Relaxed structures: Ca2NF

In Ca2NF, every Ca atom was replaced by Mg, Cd or Ba. Each began in the structure of Ca2NF, and the atoms and the lattice relaxed within its symmetry.

Mg2NF (P-3m1), unstable to distortion according to a learned potential, relaxed in r2SCAN (VASP):
{"group": "P-3m1", "cell": {"a": 3.116, "c": 5.523}, "sites": [["F", "1a", 0, 0, 0], ["Mg", "2d", "1/3", "2/3", 0.6902], ["N", "1b", 0, 0, 0.5]]}

Mg2NF (P-3m1), unstable to distortion according to a learned potential, relaxed in PBE (VASP):
{"group": "P-3m1", "cell": {"a": 3.15, "c": 5.586}, "sites": [["F", "1a", 0, 0, 0], ["Mg", "2d", "1/3", "2/3", 0.69], ["N", "1b", 0, 0, 0.5]]}

Cd2NF (P-3m1), unstable to distortion according to a learned potential, relaxed in PBE (VASP):
{"group": "P-3m1", "cell": {"a": 3.429, "c": 6.035}, "sites": [["Cd", "2d", "1/3", "2/3", 0.7084], ["F", "1a", 0, 0, 0], ["N", "1b", 0, 0, 0.5]]}

Ba2NF (P-3m1), relaxed in r2SCAN (VASP):
{"group": "P-3m1", "cell": {"a": 3.868, "c": 6.845}, "sites": [["Ba", "2d", "1/3", "2/3", 0.7254], ["F", "1a", 0, 0, 0], ["N", "1b", 0, 0, 0.5]]}

Ba2NF (P-3m1), relaxed in PBE (VASP):
{"group": "P-3m1", "cell": {"a": 3.898, "c": 6.926}, "sites": [["Ba", "2d", "1/3", "2/3", 0.7226], ["F", "1a", 0, 0, 0], ["N", "1b", 0, 0, 0.5]]}

Cd2NF (P-3m1), held on the lattice of Ca2NF, relaxed in r2SCAN (VASP):
{"group": "P-3m1", "cell": {"a": 3.451, "c": 6.084}, "sites": [["Cd", "2d", "1/3", "2/3", 0.7055], ["F", "1a", 0, 0, 0], ["N", "1b", 0, 0, 0.5]]}

Cd2NF (P-3m1), held on the lattice of Ca2NF, relaxed in PBE (VASP):
{"group": "P-3m1", "cell": {"a": 3.477, "c": 6.162}, "sites": [["Cd", "2d", "1/3", "2/3", 0.7045], ["F", "1a", 0, 0, 0], ["N", "1b", 0, 0, 0.5]]}
